Relaxed structures from a DFT study of interstitial H near the interface of amorphous HfO2 on monolayer WSe2

They can include metastable forms and reference structures, such as a clean host or a free molecule. Learned potentials proposed many of the starting structures, and made any amorphous part.

A periodic cell (H9Hf50O104Se32W16, charge +1), relaxed in r2SCAN+rVV10:
211
Lattice="13.1978 0 0 0 11.4296 0 0 0 20.1295" pbc="T T T"
Se 6.997 3.514 1.541
Se 8.668 6.402 1.534
Se 2.037 0.651 1.626
Se 5.337 0.687 1.607
Se 8.681 0.662 1.552
Se 11.975 0.663 1.592
Se 0.407 3.516 1.589
Se 3.67 3.491 1.61
Se 10.344 3.512 1.553
Se 2.04 6.388 1.611
Se 5.307 6.38 1.563
Se 11.985 6.37 1.587
Se 0.408 9.238 1.598
Se 10.335 9.249 1.573
Se 3.667 9.278 1.616
Se 7.025 9.267 1.567
W 8.676 2.574 3.202
W 3.68 5.414 3.246
W 7.01 5.435 3.185
W 10.315 5.423 3.212
W 5.348 8.311 3.21
W 8.672 8.301 3.219
W 10.316 11.148 3.247
W 7.029 11.168 3.234
W 2.031 2.555 3.282
W 5.358 2.595 3.253
W 11.955 2.567 3.257
W 0.394 5.416 3.266
W 2.051 8.294 3.277
W 11.959 8.275 3.254
W 0.398 11.131 3.288
W 3.7 11.154 3.293
Se 5.361 6.391 4.836
Se 5.395 0.702 4.938
Se 8.671 0.691 4.901
Se 11.942 0.67 4.936
Se 0.381 3.525 4.942
Se 3.682 3.521 4.917
Se 7.053 3.549 4.855
Se 10.293 3.535 4.894
Se 2.034 6.377 4.915
Se 8.654 6.378 4.853
Se 11.933 6.369 4.923
Se 0.394 9.221 4.947
Se 3.726 9.23 4.931
Se 7.011 9.247 4.882
Se 10.305 9.237 4.914
Se 2.044 0.655 4.963
H 2.943 5.65 7.014
H 5.88 6.595 7.037
O 5.439 3.449 7.249
H 8.469 7.07 7.282
H 0.362 0.33 7.52
O 3.543 5.99 7.692
O 0.084 10.847 7.7
O 0.993 2.092 7.773
O 11.018 2.479 7.857
O 6.175 6.258 7.899
Hf 5.968 1.771 8.024
O 8.378 7.748 7.968
H 6.393 10.207 7.95
O 2.854 9.336 8.065
O 4.14 0.92 8.41
O 7.923 1.325 8.485
O 13.124 5.044 8.496
O 1.018 7.675 8.494
Hf 12.732 3.167 8.618
O 6.126 10.868 8.607
Hf 5.011 4.701 8.765
O 11.913 8.657 8.881
O 10.667 6.396 9.004
Hf 2.965 7.481 9.026
Hf 2.424 1.867 9.098
Hf 0.625 9.651 9.109
O 3.234 3.731 9.259
Hf 9.998 8.267 9.286
O 5.032 8.49 9.263
Hf 4.013 10.37 9.255
Hf 9.984 2.039 9.414
Hf 12.714 6.71 9.525
Hf 6.844 7.448 9.478
O 8.794 3.749 9.6
O 5.844 2.879 9.681
O 2.07 11.334 9.667
O 8.105 9.196 9.835
O 9.893 11.199 9.761
Hf 7.906 11.24 9.899
O 0.862 2.917 10.249
O 6.483 5.445 10.198
O 4.068 6.064 10.188
O 11.748 1.337 10.345
O 11.316 3.652 10.335
O 2.356 9.017 10.485
Hf 9.924 5.198 10.591
O 1.619 6.284 10.572
O 8.776 7.021 10.705
O 13.113 10.637 10.918
Hf 7.317 3.329 11.024
Hf 2.3 4.444 10.992
O 8.433 1.464 11.089
O 3.05 1.783 11.149
O 13.131 8.089 11.121
O 10.478 8.97 11.197
O 4.312 10.731 11.311
O 11.585 6.107 11.363
Hf 11.216 11.076 11.435
O 6.367 7.835 11.558
O 7.071 10.517 11.654
Hf 12.626 2.689 11.843
Hf 1.76 11.221 11.751
Hf 5.208 6.054 11.894
O 8.858 4.358 12.112
Hf 1.728 7.837 12.062
Hf 8.441 8.735 12.07
O 6.312 1.891 12.254
O 0.849 4.29 12.385
O 3.736 4.655 12.357
O 3.799 7.805 12.444
Hf 4.424 1.26 12.454
O 6.324 4.432 12.52
Hf 11.7 7.685 12.632
Hf 5.26 9.351 12.596
O 0.765 1.31 12.695
O 11.277 1.246 12.789
O 9.359 10.661 12.877
O 1.413 9.63 13.037
Hf 7.658 0.515 13.134
O 2.98 0.185 13.387
O 11.802 3.733 13.39
O 9.751 8.057 13.496
O 11.893 9.635 13.505
O 0.456 7.199 13.561
O 5.612 11.286 13.603
O 7.117 8.919 13.687
O 8.541 2.259 13.786
Hf 7.843 4.239 13.935
O 3.739 2.502 13.975
O 5.199 6.305 14.037
O 7.982 6.24 14.09
O 11.471 6.233 14.143
Hf 0.072 5.11 14.185
Hf 10.525 2.421 14.271
Hf 1.923 1.597 14.482
Hf 4.27 4.387 14.451
O 2.626 5.606 14.577
O 4.746 9.005 14.617
Hf 0.408 9.559 14.846
Hf 10.241 10.046 14.8
O 0.734 3.193 14.865
O 6.233 3.903 15.081
O 9.602 4.263 15.131
Hf 6.618 7.528 15.096
O 7.699 11.313 15.104
Hf 9.767 6.492 15.162
O 10.176 0.669 15.304
Hf 3.427 7.309 15.254
O 1.284 11.29 15.408
Hf 5.617 10.724 15.556
O 1.903 8.56 15.745
O 10.203 8.342 15.933
O 12.006 10.362 15.883
O 11.508 2.588 16.098
O 13.11 5.213 16.211
O 7.944 6.843 16.435
O 5.141 7.07 16.377
O 2.319 2.084 16.484
O 4.213 4.006 16.535
O 6.064 1.121 16.622
O 6.639 9.312 16.576
O 4.007 11.054 16.808
Hf 8.332 0.748 16.917
O 8.13 2.832 16.86
Hf 0.225 3.23 16.916
Hf 11.415 0.54 17.119
Hf 6.2 3.389 17.069
O 10.187 5.813 17.096
O 2.885 6.616 17.067
O 12.727 7.966 17.076
O 9.677 10.557 17.102
Hf 10.082 3.701 17.273
Hf 1.956 0.146 17.413
O 0.099 1.175 17.573
Hf 1.578 7.993 17.847
Hf 10.819 8.815 17.837
O 9.976 1.645 17.98
O 6.441 5.133 18.032
Hf 12.326 6.083 18.049
Hf 3.211 3.12 18.099
O 11.873 4.038 18.203
Hf 4.7 6.48 18.217
Hf 8.161 6.418 18.324
O 1.374 9.95 18.31
Hf 5.085 0.498 18.411
O 1.407 3.751 18.39
O 7.33 0.015 18.503
Hf 7.046 9.402 18.547
O 8.828 8.367 18.589
O 11.78 10.483 18.646
O 5.229 2.575 18.652
O 3.118 1.122 18.789
H 12.732 10.362 18.842
O 8.983 4.546 18.926
O 6.423 7.474 18.898
O 3.558 8.076 18.918
O 0.799 6.582 18.962
O 11.121 7.295 19.05
O 3.6 4.983 19.14
H 2.679 5.3 19.25
H 4.041 8.905 19.165
O 5.246 10.098 19.169
H 8.455 3.965 19.49

A periodic cell (H9Hf50O104Se32W16, net moment 1 μB), relaxed in r2SCAN+rVV10:
211
Lattice="13.1978 0 0 0 11.4296 0 0 0 20.1295" pbc="T T T"
Se 5.337 0.692 1.519
Se 6.976 3.502 1.546
Se 10.329 3.501 1.55
Se 8.652 6.403 1.52
Se 2.038 0.628 1.639
Se 8.655 0.65 1.565
Se 11.964 0.663 1.579
Se 0.397 3.503 1.581
Se 3.664 3.473 1.614
Se 2.034 6.372 1.6
Se 5.295 6.38 1.553
Se 11.967 6.362 1.572
Se 0.393 9.225 1.59
Se 10.324 9.246 1.564
Se 3.648 9.293 1.632
Se 7.013 9.276 1.568
W 8.664 2.57 3.202
W 3.68 5.409 3.24
W 6.999 5.443 3.176
W 10.296 5.418 3.201
W 5.335 8.305 3.205
W 8.67 8.296 3.211
W 11.943 8.266 3.244
W 10.32 11.138 3.241
W 6.949 11.197 3.237
W 2.015 2.545 3.277
W 5.342 2.519 3.253
W 11.944 2.559 3.252
W 0.384 5.407 3.253
W 2.02 8.273 3.269
W 0.364 11.112 3.281
W 3.776 11.197 3.287
Se 5.356 6.391 4.837
Se 8.642 6.376 4.848
Se 2.044 0.634 4.942
Se 8.651 0.679 4.89
Se 11.931 0.669 4.94
Se 0.37 3.519 4.934
Se 3.673 3.505 4.906
Se 7.028 3.536 4.85
Se 10.279 3.532 4.885
Se 2.025 6.36 4.907
Se 11.918 6.359 4.91
Se 0.376 9.207 4.939
Se 3.71 9.238 4.918
Se 6.999 9.246 4.872
Se 10.293 9.231 4.91
Se 5.417 0.715 5.034
H 3.044 5.833 6.931
H 6.107 6.435 6.991
O 5.394 3.455 7.271
H 8.561 7.05 7.275
H 0.387 0.35 7.51
O 3.585 6.099 7.691
O 0.145 10.867 7.738
O 0.929 2.113 7.759
O 10.955 2.497 7.823
O 6.29 6.168 7.909
Hf 5.965 1.715 8.008
O 8.433 7.707 7.977
H 5.248 8.699 8.024
O 2.898 9.371 8.184
O 3.977 1.007 8.253
O 7.96 1.326 8.429
O 13.088 5.035 8.525
O 1.008 7.667 8.532
Hf 12.656 3.161 8.616
Hf 5.001 4.686 8.754
O 11.93 8.675 8.896
O 10.672 6.423 9.035
O 5.203 8.573 8.987
O 5.966 11.19 8.964
Hf 2.371 1.956 9.067
Hf 2.936 7.498 9.055
Hf 0.603 9.65 9.14
O 3.148 3.864 9.2
Hf 9.875 1.989 9.329
Hf 10.014 8.308 9.288
Hf 3.985 10.613 9.278
Hf 6.968 7.319 9.499
O 8.762 3.724 9.6
Hf 12.696 6.689 9.551
O 5.812 2.873 9.677
O 9.84 11.16 9.704
O 2.077 0.021 9.806
O 8.102 9.177 9.846
Hf 7.769 11.207 9.87
O 4.295 6.319 10.11
O 0.795 2.877 10.242
O 11.69 1.318 10.283
O 11.293 3.636 10.329
O 6.543 5.367 10.256
Hf 9.918 5.155 10.592
O 1.753 6.23 10.591
O 2.259 9.051 10.587
O 8.764 7.002 10.696
O 13.021 10.571 10.932
Hf 7.261 3.327 11.023
O 8.367 1.427 11.07
O 3.16 2.135 11.125
Hf 2.277 4.301 11.06
O 13.137 8.001 11.159
O 10.486 8.952 11.211
O 4.286 10.753 11.333
O 11.56 6.064 11.391
Hf 11.114 11.095 11.351
O 6.337 7.889 11.485
O 7.051 10.497 11.69
Hf 12.572 2.619 11.816
Hf 1.658 11.007 11.848
Hf 5.231 6.091 11.902
O 8.816 4.368 12.103
Hf 1.74 7.737 12.116
Hf 8.434 8.752 12.063
O 6.268 1.891 12.279
O 3.731 4.759 12.325
Hf 4.368 1.282 12.415
O 0.805 4.208 12.395
O 3.814 7.834 12.473
O 6.266 4.412 12.575
Hf 5.267 9.378 12.631
O 0.729 1.238 12.661
Hf 11.696 7.65 12.655
O 11.229 1.219 12.761
O 9.357 10.652 12.865
Hf 7.622 0.522 13.123
O 1.343 9.487 13.153
O 2.93 0.17 13.348
O 11.722 3.706 13.333
O 0.446 7.035 13.546
O 9.729 8.04 13.488
O 5.582 11.299 13.632
O 7.124 8.904 13.675
O 11.902 9.507 13.678
O 8.534 2.257 13.774
O 3.673 2.503 13.948
Hf 7.842 4.24 13.936
Hf 13.177 5.039 14.141
O 7.968 6.238 14.1
O 5.236 6.338 14.052
O 11.424 6.203 14.153
Hf 10.5 2.399 14.274
Hf 4.323 4.361 14.41
Hf 1.861 1.548 14.472
O 2.716 5.574 14.597
O 4.792 9.005 14.653
O 0.643 3.114 14.832
Hf 10.218 10.039 14.796
O 6.26 3.899 15.104
O 9.59 4.259 15.139
Hf 6.634 7.547 15.122
Hf 0.325 9.419 15.078
O 7.695 11.34 15.102
Hf 9.735 6.496 15.171
O 10.193 0.654 15.308
Hf 3.492 7.277 15.272
O 1.214 11.249 15.439
Hf 5.616 10.74 15.586
O 2.038 8.577 15.765
O 10.146 8.355 15.938
O 11.916 10.33 16.023
O 11.482 2.6 16.109
O 13.134 5.191 16.153
O 5.188 7.077 16.42
O 2.279 2.089 16.462
O 4.231 3.968 16.505
O 7.947 6.826 16.458
O 6.679 9.342 16.596
O 6.068 1.135 16.651
O 12.87 8.027 16.823
O 3.998 11.08 16.816
Hf 8.299 0.774 16.941
O 8.13 2.855 16.87
Hf 0.228 3.219 16.906
Hf 6.202 3.409 17.095
O 10.216 5.83 17.087
O 2.942 6.586 17.091
Hf 11.389 0.582 17.155
O 9.604 10.599 17.158
Hf 10.083 3.727 17.278
Hf 1.95 0.159 17.413
O 0.077 1.196 17.598
Hf 1.672 8.012 17.837
Hf 10.794 8.905 17.806
Hf 12.364 6.121 17.915
O 9.955 1.682 18.006
Hf 3.212 3.133 18.076
O 6.439 5.147 18.069
O 11.897 4.093 18.175
Hf 4.726 6.492 18.26
O 1.372 9.96 18.293
O 1.417 3.793 18.35
Hf 8.155 6.437 18.358
O 7.309 0.059 18.545
Hf 5.083 0.518 18.451
O 8.865 8.373 18.597
Hf 7.081 9.44 18.574
O 5.219 2.597 18.66
O 11.727 10.547 18.706
O 3.107 1.15 18.781
O 8.998 4.575 18.93
O 0.793 6.625 18.882
O 11.261 7.404 18.936
O 6.454 7.506 18.913
O 3.587 8.103 18.924
H 12.663 10.43 18.953
O 3.626 4.971 19.141
O 5.248 10.085 19.133
H 4.087 8.934 19.162
H 2.707 5.285 19.266
H 8.508 3.998 19.534

A periodic cell (H9Hf50O104Se32W16, net moment 1 μB), relaxed in r2SCAN+rVV10:
211
Lattice="13.1978 0 0 0 11.4296 0 0 0 20.1295" pbc="T T T"
Se 5.31 0.685 1.522
Se 6.951 3.498 1.543
Se 8.626 6.4 1.525
Se 2.008 0.622 1.637
Se 8.627 0.642 1.566
Se 11.934 0.656 1.582
Se 0.367 3.499 1.583
Se 3.634 3.468 1.61
Se 10.303 3.498 1.552
Se 2.002 6.369 1.599
Se 5.269 6.378 1.552
Se 11.938 6.358 1.576
Se 0.363 9.219 1.592
Se 10.296 9.24 1.569
Se 3.619 9.286 1.628
Se 6.987 9.27 1.573
W 5.315 2.518 3.249
W 8.638 2.564 3.201
W 3.65 5.406 3.235
W 6.97 5.439 3.176
W 10.268 5.413 3.206
W 5.303 8.301 3.207
W 8.643 8.291 3.218
W 11.915 8.261 3.249
W 10.292 11.132 3.244
W 6.921 11.193 3.24
W 1.987 2.538 3.276
W 11.915 2.553 3.255
W 0.355 5.403 3.256
W 1.993 8.269 3.269
W 0.337 11.107 3.283
W 3.742 11.186 3.282
Se 7.006 3.53 4.844
Se 5.322 6.383 4.832
Se 2.018 0.629 4.942
Se 8.621 0.676 4.894
Se 11.904 0.662 4.943
Se 0.343 3.512 4.936
Se 3.644 3.502 4.901
Se 10.251 3.525 4.888
Se 2 6.355 4.909
Se 8.611 6.37 4.853
Se 11.891 6.354 4.914
Se 0.35 9.202 4.942
Se 3.679 9.233 4.92
Se 6.966 9.242 4.877
Se 10.267 9.227 4.915
Se 5.385 0.717 5.031
H 2.924 5.795 7.019
H 5.862 6.625 7.031
O 5.407 3.483 7.234
H 8.46 7.09 7.269
H 0.374 0.349 7.522
O 3.535 6.093 7.711
O 0.098 10.875 7.747
O 0.999 2.092 7.772
O 11.008 2.482 7.839
O 6.154 6.295 7.898
H 6.367 10.248 7.892
Hf 5.955 1.786 7.962
O 8.38 7.748 7.977
O 2.764 9.385 8.186
O 4.136 0.939 8.43
O 7.899 1.343 8.486
O 13.113 5.045 8.507
O 1.021 7.667 8.548
Hf 12.729 3.166 8.599
O 6.114 10.868 8.595
Hf 4.995 4.72 8.746
O 11.925 8.647 8.909
O 10.673 6.394 9.021
Hf 2.42 1.896 9.11
Hf 2.96 7.484 9.113
Hf 0.628 9.65 9.122
O 3.177 3.799 9.159
Hf 10.001 8.261 9.29
O 4.986 8.512 9.313
Hf 4.008 10.412 9.29
Hf 9.964 2.048 9.384
Hf 6.839 7.457 9.482
O 5.839 2.923 9.648
O 8.781 3.751 9.591
Hf 12.721 6.694 9.561
O 9.862 11.203 9.727
O 8.103 9.202 9.841
O 2.088 11.401 9.804
Hf 7.875 11.247 9.884
O 0.84 2.897 10.234
O 6.497 5.474 10.198
O 4.087 6.055 10.211
O 11.73 1.319 10.318
O 11.3 3.634 10.32
Hf 9.918 5.189 10.595
O 1.652 6.255 10.603
O 2.278 9.058 10.613
O 8.775 7.026 10.7
O 13.04 10.577 10.946
Hf 7.292 3.329 11.003
Hf 2.352 4.364 11.013
O 8.415 1.459 11.086
O 3.164 2.126 11.142
O 13.126 8.033 11.183
O 10.477 8.976 11.207
O 4.339 10.781 11.317
O 11.566 6.077 11.392
Hf 11.157 11.091 11.398
O 6.378 7.849 11.569
O 7.06 10.523 11.653
Hf 12.627 2.645 11.822
Hf 1.671 11.017 11.84
Hf 5.224 6.067 11.91
O 8.843 4.354 12.106
Hf 1.721 7.756 12.135
Hf 8.439 8.736 12.063
O 6.285 1.89 12.243
Hf 4.383 1.288 12.425
O 0.858 4.239 12.374
O 3.744 4.694 12.393
O 6.318 4.427 12.513
O 3.816 7.817 12.454
Hf 5.272 9.372 12.608
O 0.75 1.25 12.667
Hf 11.691 7.664 12.661
O 11.259 1.232 12.777
O 9.357 10.666 12.874
Hf 7.633 0.522 13.127
O 1.348 9.507 13.161
O 2.946 0.159 13.346
O 11.772 3.716 13.343
O 9.726 8.032 13.484
O 0.435 7.096 13.591
O 5.601 11.302 13.623
O 7.133 8.94 13.689
O 11.884 9.544 13.656
O 8.536 2.256 13.781
Hf 7.833 4.234 13.928
O 3.696 2.475 13.991
Hf 0.03 5.056 14.139
O 7.961 6.234 14.092
O 5.217 6.308 14.063
O 11.437 6.203 14.152
Hf 10.515 2.417 14.264
Hf 4.263 4.362 14.448
Hf 1.877 1.536 14.478
O 2.655 5.602 14.595
O 4.786 9.005 14.628
O 0.689 3.13 14.832
Hf 10.202 10.061 14.806
O 6.226 3.88 15.07
O 9.592 4.265 15.127
Hf 6.629 7.546 15.102
Hf 0.318 9.414 15.066
O 7.707 11.338 15.104
Hf 9.74 6.496 15.155
O 10.195 0.676 15.308
Hf 3.481 7.292 15.27
O 1.217 11.246 15.444
Hf 5.619 10.737 15.573
O 2.04 8.597 15.775
O 10.153 8.357 15.927
O 11.918 10.337 16.013
O 11.497 2.61 16.1
O 13.144 5.193 16.154
O 7.945 6.839 16.442
O 5.182 7.099 16.412
O 2.284 2.087 16.479
O 4.212 3.99 16.532
O 6.069 1.135 16.637
O 6.673 9.342 16.589
O 12.868 8.033 16.822
O 4.002 11.079 16.809
Hf 8.302 0.783 16.933
O 8.126 2.866 16.857
Hf 0.239 3.223 16.901
Hf 11.394 0.588 17.148
Hf 6.193 3.404 17.073
O 10.211 5.836 17.08
O 2.938 6.59 17.085
O 9.608 10.602 17.137
Hf 10.087 3.732 17.268
Hf 1.95 0.154 17.417
O 0.08 1.197 17.598
Hf 1.671 8.017 17.84
Hf 10.798 8.905 17.794
Hf 12.365 6.123 17.909
O 9.956 1.69 17.995
O 6.441 5.146 18.042
Hf 3.208 3.127 18.101
O 11.896 4.099 18.17
Hf 4.727 6.488 18.245
Hf 8.156 6.438 18.337
O 1.375 9.961 18.312
Hf 5.086 0.513 18.441
O 1.412 3.788 18.364
O 7.312 0.055 18.533
O 8.864 8.375 18.586
Hf 7.078 9.436 18.562
O 5.226 2.593 18.65
O 11.72 10.551 18.699
O 3.113 1.139 18.789
O 8.998 4.578 18.921
O 0.791 6.627 18.88
O 11.261 7.408 18.931
O 6.454 7.501 18.904
O 3.59 8.098 18.922
H 12.653 10.436 18.958
O 3.625 4.976 19.147
O 5.25 10.084 19.132
H 4.089 8.928 19.161
H 2.708 5.294 19.273
H 8.501 3.999 19.515

A periodic cell (H9Hf50O104Se32W16, charge -1), relaxed in r2SCAN+rVV10:
211
Lattice="13.1978 0 0 0 11.4296 0 0 0 20.1295" pbc="T T T"
Se 6.977 3.542 1.525
Se 10.321 3.526 1.545
Se 8.647 6.418 1.488
Se 6.995 9.304 1.549
Se 10.328 9.287 1.532
Se 2.024 0.681 1.629
Se 5.326 0.7 1.621
Se 8.645 0.681 1.564
Se 11.952 0.695 1.59
Se 0.39 3.538 1.584
Se 3.649 3.52 1.607
Se 2.023 6.415 1.596
Se 5.286 6.434 1.574
Se 11.963 6.398 1.56
Se 0.395 9.273 1.582
Se 3.666 9.31 1.636
W 8.651 8.328 3.13
W 5.339 2.632 3.238
W 8.645 2.607 3.198
W 0.373 5.446 3.247
W 3.652 5.444 3.241
W 7.002 5.468 3.164
W 10.289 5.452 3.184
W 11.936 8.307 3.224
W 10.294 11.163 3.233
W 2.013 2.586 3.284
W 11.935 2.597 3.252
W 2.025 8.32 3.261
W 5.358 8.378 3.256
W 0.377 11.161 3.282
W 3.676 11.186 3.311
W 6.996 11.152 3.274
Se 7.027 3.592 4.846
Se 5.348 6.414 4.829
Se 8.629 6.444 4.818
Se 5.371 0.739 4.948
Se 8.656 0.719 4.9
Se 11.913 0.693 4.926
Se 0.359 3.562 4.935
Se 3.67 3.552 4.917
Se 10.265 3.575 4.879
Se 2.008 6.407 4.907
Se 11.904 6.403 4.892
Se 0.362 9.245 4.931
Se 10.25 9.245 4.878
Se 2.014 0.688 4.967
Se 3.688 9.264 4.95
Se 6.91 9.328 5.04
H 5.762 10.029 6.189
H 5.841 6.643 7.032
H 2.878 5.762 7.077
O 5.445 3.421 7.259
H 8.475 7.068 7.281
H 0.362 0.36 7.525
O 3.537 6.089 7.706
O 0.12 10.867 7.718
O 0.946 2.083 7.763
O 10.981 2.497 7.821
O 6.142 6.297 7.889
O 8.395 7.727 7.988
Hf 5.964 1.696 8.057
O 2.805 9.372 8.189
O 4.019 0.953 8.257
O 7.973 1.337 8.447
O 13.097 5.038 8.496
O 1.036 7.664 8.543
Hf 12.693 3.16 8.613
Hf 5 4.691 8.714
O 11.935 8.64 8.91
O 10.678 6.39 9.026
O 6.018 11.163 9.004
Hf 2.399 1.884 9.071
O 3.175 3.785 9.133
Hf 2.985 7.509 9.114
Hf 0.655 9.651 9.103
Hf 9.927 2.008 9.345
Hf 10.007 8.258 9.298
O 5.001 8.515 9.342
Hf 4.07 10.472 9.264
Hf 6.83 7.472 9.468
O 8.769 3.733 9.597
Hf 12.732 6.691 9.558
O 5.819 2.884 9.684
O 9.878 11.203 9.712
O 2.098 11.391 9.788
O 8.106 9.191 9.852
Hf 7.81 11.223 9.885
O 0.844 2.916 10.229
O 6.488 5.468 10.182
O 4.068 6.024 10.212
O 11.762 1.329 10.263
O 11.296 3.633 10.325
Hf 9.915 5.176 10.589
O 1.631 6.239 10.602
O 2.245 9.032 10.622
O 8.785 7.019 10.714
O 13.058 10.567 10.924
Hf 7.291 3.312 11.009
Hf 2.361 4.361 10.988
O 8.379 1.442 11.09
O 3.178 2.096 11.111
O 13.113 8.014 11.197
O 10.484 8.967 11.214
O 4.26 10.749 11.348
Hf 11.166 11.097 11.336
O 11.562 6.06 11.397
O 6.384 7.83 11.578
O 7.055 10.484 11.691
Hf 12.637 2.639 11.801
Hf 1.706 10.983 11.825
Hf 5.223 6.055 11.89
O 8.846 4.337 12.111
Hf 1.714 7.732 12.133
Hf 8.437 8.733 12.063
O 6.278 1.894 12.287
Hf 4.377 1.273 12.418
O 0.873 4.231 12.375
O 3.749 4.672 12.386
O 3.814 7.793 12.448
O 6.322 4.428 12.514
O 0.757 1.234 12.648
Hf 5.267 9.357 12.595
O 11.25 1.233 12.727
Hf 11.686 7.647 12.656
O 9.361 10.655 12.872
Hf 7.628 0.509 13.124
O 1.358 9.488 13.164
O 11.774 3.703 13.332
O 2.942 0.152 13.36
O 9.728 8.038 13.501
O 0.43 7.085 13.604
O 5.592 11.283 13.617
O 7.138 8.922 13.705
O 11.899 9.516 13.671
O 8.546 2.241 13.789
Hf 7.837 4.216 13.925
O 3.681 2.465 13.982
Hf 0.026 5.038 14.124
O 7.966 6.216 14.096
O 5.218 6.296 14.063
Hf 10.523 2.394 14.24
O 11.43 6.185 14.15
Hf 4.266 4.348 14.427
Hf 1.863 1.52 14.46
O 2.663 5.586 14.594
O 4.785 8.988 14.622
O 0.676 3.117 14.826
Hf 10.216 10.025 14.78
O 6.226 3.868 15.071
O 9.594 4.25 15.129
Hf 6.627 7.527 15.093
Hf 0.323 9.385 15.066
O 7.693 11.344 15.108
Hf 9.74 6.484 15.155
O 10.231 0.641 15.273
Hf 3.486 7.278 15.264
O 1.199 11.235 15.44
Hf 5.614 10.723 15.56
O 2.06 8.594 15.775
O 10.15 8.339 15.938
O 11.915 10.292 16.038
O 11.493 2.593 16.089
O 13.144 5.178 16.145
O 7.94 6.83 16.446
O 5.181 7.096 16.416
O 2.271 2.078 16.472
O 4.208 3.974 16.524
O 6.053 1.13 16.632
O 6.665 9.341 16.596
O 12.899 8 16.801
O 3.992 11.072 16.795
Hf 8.286 0.773 16.936
O 8.114 2.856 16.86
Hf 0.232 3.211 16.891
Hf 11.388 0.575 17.124
Hf 6.183 3.396 17.072
O 10.207 5.826 17.079
O 2.938 6.577 17.084
O 9.592 10.604 17.137
Hf 10.082 3.721 17.251
Hf 1.933 0.143 17.403
O 0.07 1.184 17.594
Hf 1.669 8.002 17.833
Hf 10.775 8.912 17.797
Hf 12.363 6.117 17.89
O 9.951 1.679 17.977
O 6.434 5.137 18.046
Hf 3.198 3.117 18.086
O 11.891 4.09 18.156
Hf 4.723 6.481 18.245
Hf 8.152 6.431 18.338
O 1.373 9.948 18.303
Hf 5.066 0.504 18.417
O 1.405 3.775 18.36
O 7.295 0.057 18.537
O 8.854 8.377 18.59
Hf 7.062 9.434 18.568
O 5.216 2.58 18.653
O 11.701 10.557 18.703
O 3.1 1.128 18.78
O 8.994 4.567 18.907
O 0.786 6.612 18.875
O 11.261 7.408 18.913
O 6.448 7.496 18.907
O 3.584 8.085 18.932
H 12.632 10.443 18.967
O 3.617 4.967 19.139
O 5.231 10.087 19.128
H 4.078 8.919 19.163
H 2.699 5.285 19.261
H 8.498 3.99 19.504
